Relaxed structures: CoPd4Ni2Cu

Biaxial strain was applied to CoPd4Ni2Cu in the (001) plane. Positive strain is tensile. The atoms and the rest of the lattice relaxed, so that the only stress is the imposed one.

CoPd4Ni2Cu (P4mm), spin-polarized, relaxed in HSE06 (doubtful: it relaxed to a cell whose proportions differ from the given one's by over 8%):
{"group": "P4mm", "cell": {"a": 2.828, "c": 13.662}, "sites": [["Co", "1a", 0, 0, 0.9974], ["Cu", "1a", 0, 0, 0.7478], ["Ni", "1a", 0, 0, 0.2495], ["Ni", "1a", 0, 0, 0.5001], ["Pd", "1b", 0.5, 0.5, 0.1257], ["Pd", "1b", 0.5, 0.5, 0.3747], ["Pd", "1b", 0.5, 0.5, 0.6226], ["Pd", "1b", 0.5, 0.5, 0.8732]]}

CoPd4Ni2Cu (P4mm), -1% biaxial strain in the (001) plane, spin-polarized, relaxed in PBEsol:
{"group": "P4mm", "cell": {"a": 2.645, "c": 14.478}, "sites": [["Co", "1a", 0, 0, 0.9997], ["Cu", "1a", 0, 0, 0.7481], ["Ni", "1a", 0, 0, 0.2502], ["Ni", "1a", 0, 0, 0.4973], ["Pd", "1b", 0.5, 0.5, 0.1242], ["Pd", "1b", 0.5, 0.5, 0.374], ["Pd", "1b", 0.5, 0.5, 0.621], ["Pd", "1b", 0.5, 0.5, 0.8764]]}

CoPd4Ni2Cu (P4mm), -1% biaxial strain in the (001) plane, spin-polarized, relaxed in r2SCAN:
{"group": "P4mm", "cell": {"a": 2.668, "c": 14.572}, "sites": [["Co", "1a", 0, 0, 0.9993], ["Cu", "1a", 0, 0, 0.7471], ["Ni", "1a", 0, 0, 0.2512], ["Ni", "1a", 0, 0, 0.4977], ["Pd", "1b", 0.5, 0.5, 0.1257], ["Pd", "1b", 0.5, 0.5, 0.3748], ["Pd", "1b", 0.5, 0.5, 0.6207], ["Pd", "1b", 0.5, 0.5, 0.8746]]}

CoPd4Ni2Cu (P4mm), -1% biaxial strain in the (001) plane, spin-polarized, relaxed in HSE06 (doubtful: it relaxed to a cell whose proportions differ from the given one's by over 8%):
{"group": "P4mm", "cell": {"a": 2.831, "c": 13.642}, "sites": [["Co", "1a", 0, 0, 0.9974], ["Cu", "1a", 0, 0, 0.7478], ["Ni", "1a", 0, 0, 0.2495], ["Ni", "1a", 0, 0, 0.5002], ["Pd", "1b", 0.5, 0.5, 0.1256], ["Pd", "1b", 0.5, 0.5, 0.3747], ["Pd", "1b", 0.5, 0.5, 0.6226], ["Pd", "1b", 0.5, 0.5, 0.8732]]}

CoPd4Ni2Cu (P4mm), +1% biaxial strain in the (001) plane, spin-polarized, relaxed in PBEsol:
{"group": "P4mm", "cell": {"a": 2.698, "c": 14.079}, "sites": [["Co", "1a", 0, 0, 0.9993], ["Cu", "1a", 0, 0, 0.7479], ["Ni", "1a", 0, 0, 0.2507], ["Ni", "1a", 0, 0, 0.4975], ["Pd", "1b", 0.5, 0.5, 0.1242], ["Pd", "1b", 0.5, 0.5, 0.3744], ["Pd", "1b", 0.5, 0.5, 0.6211], ["Pd", "1b", 0.5, 0.5, 0.8759]]}

CoPd4Ni2Cu (P4mm), +1% biaxial strain in the (001) plane, spin-polarized, relaxed in r2SCAN:
{"group": "P4mm", "cell": {"a": 2.722, "c": 14.159}, "sites": [["Co", "1a", 0, 0, 0.9988], ["Cu", "1a", 0, 0, 0.7466], ["Ni", "1a", 0, 0, 0.2518], ["Ni", "1a", 0, 0, 0.4981], ["Pd", "1b", 0.5, 0.5, 0.1259], ["Pd", "1b", 0.5, 0.5, 0.3756], ["Pd", "1b", 0.5, 0.5, 0.6205], ["Pd", "1b", 0.5, 0.5, 0.8739]]}

CoPd4Ni2Cu (P4mm), +1% biaxial strain in the (001) plane, spin-polarized, relaxed in HSE06 (doubtful: it relaxed to a cell whose proportions differ from the given one's by over 8%):
{"group": "P4mm", "cell": {"a": 2.888, "c": 13.168}, "sites": [["Co", "1a", 0, 0, 0.997], ["Cu", "1a", 0, 0, 0.7479], ["Ni", "1a", 0, 0, 0.2493], ["Ni", "1a", 0, 0, 0.5007], ["Pd", "1b", 0.5, 0.5, 0.1259], ["Pd", "1b", 0.5, 0.5, 0.3748], ["Pd", "1b", 0.5, 0.5, 0.623], ["Pd", "1b", 0.5, 0.5, 0.8725]]}

CoPd4Ni2Cu (P4mm), +2% biaxial strain in the (001) plane, spin-polarized, relaxed in PBEsol:
{"group": "P4mm", "cell": {"a": 2.725, "c": 13.875}, "sites": [["Co", "1a", 0, 0, 0.9991], ["Cu", "1a", 0, 0, 0.7477], ["Ni", "1a", 0, 0, 0.251], ["Ni", "1a", 0, 0, 0.4977], ["Pd", "1b", 0.5, 0.5, 0.1243], ["Pd", "1b", 0.5, 0.5, 0.3747], ["Pd", "1b", 0.5, 0.5, 0.6211], ["Pd", "1b", 0.5, 0.5, 0.8756]]}

CoPd4Ni2Cu (P4mm), +2% biaxial strain in the (001) plane, spin-polarized, relaxed in r2SCAN:
{"group": "P4mm", "cell": {"a": 2.748, "c": 13.95}, "sites": [["Co", "1a", 0, 0, 0.9986], ["Cu", "1a", 0, 0, 0.7463], ["Ni", "1a", 0, 0, 0.2521], ["Ni", "1a", 0, 0, 0.4982], ["Pd", "1b", 0.5, 0.5, 0.1261], ["Pd", "1b", 0.5, 0.5, 0.376], ["Pd", "1b", 0.5, 0.5, 0.6204], ["Pd", "1b", 0.5, 0.5, 0.8735]]}

CoPd4Ni2Cu (P4mm), +2% biaxial strain in the (001) plane, spin-polarized, relaxed in HSE06 (doubtful: it relaxed to a cell whose proportions differ from the given one's by over 8%):
{"group": "P4mm", "cell": {"a": 2.917, "c": 12.888}, "sites": [["Co", "1a", 0, 0, 0.9971], ["Cu", "1a", 0, 0, 0.7478], ["Ni", "1a", 0, 0, 0.2491], ["Ni", "1a", 0, 0, 0.501], ["Pd", "1b", 0.5, 0.5, 0.1265], ["Pd", "1b", 0.5, 0.5, 0.3748], ["Pd", "1b", 0.5, 0.5, 0.6228], ["Pd", "1b", 0.5, 0.5, 0.8721]]}

CoPd4Ni2Cu (P4mm), +2% biaxial strain in the (001) plane, other dimensions held, spin-polarized, relaxed in PBEsol:
{"group": "P4mm", "cell": {"a": 2.725, "c": 14.283}, "sites": [["Co", "1a", 0, 0, 0.9995], ["Cu", "1a", 0, 0, 0.7479], ["Ni", "1a", 0, 0, 0.2508], ["Ni", "1a", 0, 0, 0.4973], ["Pd", "1b", 0.5, 0.5, 0.1242], ["Pd", "1b", 0.5, 0.5, 0.3743], ["Pd", "1b", 0.5, 0.5, 0.6207], ["Pd", "1b", 0.5, 0.5, 0.8765]]}

CoPd4Ni2Cu (P4mm), +2% biaxial strain in the (001) plane, other dimensions held, spin-polarized, relaxed in r2SCAN:
{"group": "P4mm", "cell": {"a": 2.748, "c": 14.376}, "sites": [["Co", "1a", 0, 0, 0.9989], ["Cu", "1a", 0, 0, 0.7464], ["Ni", "1a", 0, 0, 0.252], ["Ni", "1a", 0, 0, 0.498], ["Pd", "1b", 0.5, 0.5, 0.1262], ["Pd", "1b", 0.5, 0.5, 0.3755], ["Pd", "1b", 0.5, 0.5, 0.6201], ["Pd", "1b", 0.5, 0.5, 0.8741]]}

CoPd4Ni2Cu (P4mm), +2% biaxial strain in the (001) plane, other dimensions held, spin-polarized, relaxed in HSE06 (doubtful: it relaxed to a cell whose proportions differ from the given one's by over 8%):
{"group": "P4mm", "cell": {"a": 2.917, "c": 13.473}, "sites": [["Co", "1a", 0, 0, 0.9971], ["Cu", "1a", 0, 0, 0.748], ["Ni", "1a", 0, 0, 0.2493], ["Ni", "1a", 0, 0, 0.5006], ["Pd", "1b", 0.5, 0.5, 0.126], ["Pd", "1b", 0.5, 0.5, 0.3747], ["Pd", "1b", 0.5, 0.5, 0.6225], ["Pd", "1b", 0.5, 0.5, 0.873]]}
